Relaxed surfaces of FeGa (P6/mmm)

Miller indices refer to the conventional cell with roughly a = 5.0 Å, c = 4.2 Å. A slab's termination, or an adsorbate's site, needn't be the most stable one. Unless it was free, the lattice is the bulk crystal's, which may come from another functional.

A (0001) slab with F added as an adsorbate (1 F, 36 Fe and 36 Ga atoms, net moment 4.7 μB), relaxed in r2SCAN with the first 36 atoms held:
73
Lattice="0 8.6377 0 -7.4805 4.3188 0 0 0 28.7006" pbc="T T F"
Ga -2.493 1.44 5.82
Ga -4.987 2.879 5.82
Ga 0 2.879 5.82
Ga -4.987 5.758 5.82
Ga 0 5.758 5.82
Ga -2.493 7.198 5.82
Ga 0 0 7.879
Fe -3.74 2.159 7.908
Fe -1.247 2.159 7.908
Fe -4.987 4.319 7.908
Ga -2.493 4.319 7.879
Fe 0 4.319 7.908
Fe -6.234 6.478 7.908
Fe -3.74 6.478 7.908
Fe -1.247 6.478 7.908
Ga -4.987 8.638 7.879
Fe -2.493 8.638 7.908
Fe -6.234 10.797 7.908
Ga -2.493 1.44 9.98
Ga -4.987 2.879 9.98
Ga 0 2.879 9.98
Ga -4.987 5.758 9.98
Ga 0 5.758 9.98
Ga -2.493 7.198 9.98
Ga 0 0 12.06
Fe -3.74 2.159 12.06
Fe -1.247 2.159 12.06
Fe -4.987 4.319 12.06
Ga -2.493 4.319 12.06
Fe 0 4.319 12.06
Fe -6.234 6.478 12.06
Fe -3.74 6.478 12.06
Fe -1.247 6.478 12.06
Ga -4.987 8.638 12.06
Fe -2.493 8.638 12.06
Fe -6.234 10.797 12.06
Ga -2.493 1.44 14.143
Ga -4.985 2.878 14.143
Ga -0.002 2.878 14.143
Ga -4.987 5.758 14.147
Ga 0 5.758 14.147
Ga -2.493 7.201 14.143
Ga 0 0 16.232
Fe -3.735 2.157 16.224
Fe -1.252 2.157 16.224
Fe -4.984 4.315 16.226
Ga -2.493 4.319 16.232
Fe -0.003 4.315 16.226
Fe -6.238 6.478 16.226
Fe -3.738 6.482 16.226
Fe -1.249 6.482 16.226
Ga -4.987 8.637 16.232
Fe -2.493 8.643 16.224
Fe -6.229 10.797 16.226
Ga -2.493 1.44 18.316
Ga -4.934 2.849 18.318
Ga -0.053 2.849 18.318
Ga -4.987 5.758 18.266
Ga 0 5.758 18.266
Ga -2.493 7.259 18.318
Fe -4.985 4.335 20.349
Fe -0.002 4.335 20.349
Fe -6.22 6.469 20.349
Fe -3.755 6.471 20.349
Fe -1.232 6.471 20.349
Fe -6.247 10.788 20.349
Fe -3.754 2.168 20.484
Fe -1.233 2.168 20.484
Ga -7.431 4.29 20.529
Ga -2.493 4.376 20.529
Ga -5.036 8.609 20.529
Fe -2.493 8.622 20.484
F -2.493 1.44 21.943

A (0001) slab with F added as an adsorbate (1 F, 36 Fe and 36 Ga atoms, net moment 3.6 μB), relaxed in r2SCAN with the first 36 atoms held:
73
Lattice="0 8.6377 0 -7.4805 4.3188 0 0 0 28.7006" pbc="T T F"
Ga 0 0 5.372
Ga -2.493 4.319 5.372
Ga -4.987 8.638 5.372
Fe -3.74 2.159 5.807
Fe -1.247 2.159 5.807
Fe -4.987 4.319 5.807
Fe 0 4.319 5.807
Fe -6.234 6.478 5.807
Fe -3.74 6.478 5.807
Fe -1.247 6.478 5.807
Fe -2.493 8.638 5.807
Fe -6.234 10.797 5.807
Ga -2.493 1.44 7.912
Ga -4.987 2.879 7.912
Ga 0 2.879 7.912
Ga -4.987 5.758 7.912
Ga 0 5.758 7.912
Ga -2.493 7.198 7.912
Ga 0 0 9.98
Fe -3.74 2.159 9.98
Fe -1.247 2.159 9.98
Fe -4.987 4.319 9.98
Ga -2.493 4.319 9.98
Fe 0 4.319 9.98
Fe -6.234 6.478 9.98
Fe -3.74 6.478 9.98
Fe -1.247 6.478 9.98
Ga -4.987 8.638 9.98
Fe -2.493 8.638 9.98
Fe -6.234 10.797 9.98
Ga -2.493 1.44 12.06
Ga -4.987 2.879 12.06
Ga 0 2.879 12.06
Ga -4.987 5.758 12.06
Ga 0 5.758 12.06
Ga -2.493 7.198 12.06
Ga 0 -0.001 14.142
Fe -1.247 2.159 14.144
Fe -4.988 4.318 14.144
Ga -2.493 4.319 14.134
Fe 0.001 4.319 14.144
Fe -3.74 6.479 14.144
Ga -4.987 8.638 14.142
Fe -2.493 8.638 14.142
Fe -6.234 10.797 14.142
Fe -6.234 6.478 14.15
Fe -1.246 6.479 14.15
Fe -3.741 10.796 14.15
Ga -0.01 2.885 16.215
Ga -4.977 5.752 16.215
Ga -2.509 7.218 16.221
Ga -7.455 10.074 16.221
Ga -2.478 10.057 16.221
Ga -5.012 11.52 16.221
Ga -2.493 4.319 18.231
Ga 0 0 18.349
Fe -3.74 2.16 18.258
Fe -1.248 2.152 18.301
Fe -4.993 4.314 18.301
Fe -6.234 6.478 18.262
Fe -3.739 6.485 18.301
Fe -1.247 6.478 18.258
Fe -7.475 8.642 18.301
Ga -4.987 8.637 18.349
Fe -2.493 8.638 18.334
Fe -6.234 10.797 18.334
Ga -2.538 1.512 20.39
Ga -4.902 2.877 20.39
Ga -0.221 3.007 20.408
Ga -4.766 5.631 20.408
Ga -0.085 5.761 20.39
Ga -2.449 7.125 20.39
F -6.234 6.478 21.424

A (0001) slab (36 Fe and 36 Ga atoms, net moment 4 μB), relaxed in r2SCAN with the first 36 atoms held:
72
Lattice="0 8.6377 0 -7.4805 4.3188 0 0 0 28.7006" pbc="T T F"
Ga 0 0 5.372
Ga -2.493 4.319 5.372
Ga -4.987 8.638 5.372
Fe -3.74 2.159 5.807
Fe -1.247 2.159 5.807
Fe -4.987 4.319 5.807
Fe 0 4.319 5.807
Fe -6.234 6.478 5.807
Fe -3.74 6.478 5.807
Fe -1.247 6.478 5.807
Fe -2.493 8.638 5.807
Fe -6.234 10.797 5.807
Ga -2.493 1.44 7.912
Ga -4.987 2.879 7.912
Ga 0 2.879 7.912
Ga -4.987 5.758 7.912
Ga 0 5.758 7.912
Ga -2.493 7.198 7.912
Ga 0 0 9.98
Fe -3.74 2.159 9.98
Fe -1.247 2.159 9.98
Fe -4.987 4.319 9.98
Ga -2.493 4.319 9.98
Fe 0 4.319 9.98
Fe -6.234 6.478 9.98
Fe -3.74 6.478 9.98
Fe -1.247 6.478 9.98
Ga -4.987 8.638 9.98
Fe -2.493 8.638 9.98
Fe -6.234 10.797 9.98
Ga -2.493 1.44 12.06
Ga -4.987 2.879 12.06
Ga 0 2.879 12.06
Ga -4.987 5.758 12.06
Ga 0 5.758 12.06
Ga -2.493 7.198 12.06
Fe -3.739 2.161 14.14
Fe -1.244 2.159 14.147
Fe -4.989 4.321 14.147
Ga -2.493 4.319 14.14
Fe -3.743 6.479 14.147
Fe -1.248 6.477 14.14
Fe -7.479 8.636 14.147
Ga -4.986 8.64 14.14
Fe -2.493 8.638 14.136
Ga -0.001 8.636 14.14
Fe -6.234 10.797 14.136
Fe -6.234 6.478 14.162
Ga -4.995 5.763 16.237
Ga -7.473 7.194 16.237
Ga -2.504 7.209 16.212
Ga -7.466 10.074 16.212
Ga -2.483 10.067 16.212
Ga -5.001 11.52 16.212
Fe -1.254 2.16 18.283
Ga -7.479 4.321 18.334
Fe -4.983 4.313 18.283
Ga -2.493 4.319 18.267
Fe -0.004 4.324 18.283
Fe -3.733 6.477 18.283
Fe -1.246 6.48 18.284
Ga -4.988 8.636 18.334
Fe -2.493 8.638 18.277
Fe -6.234 10.797 18.277
Fe -3.741 10.796 18.284
Fe -6.234 6.478 18.402
Ga -0.375 3.096 20.388
Ga -4.612 5.542 20.388
Ga -2.459 7.246 20.396
Ga -2.528 10.029 20.396
Ga -7.456 10.131 20.396
Ga -5.011 11.463 20.396
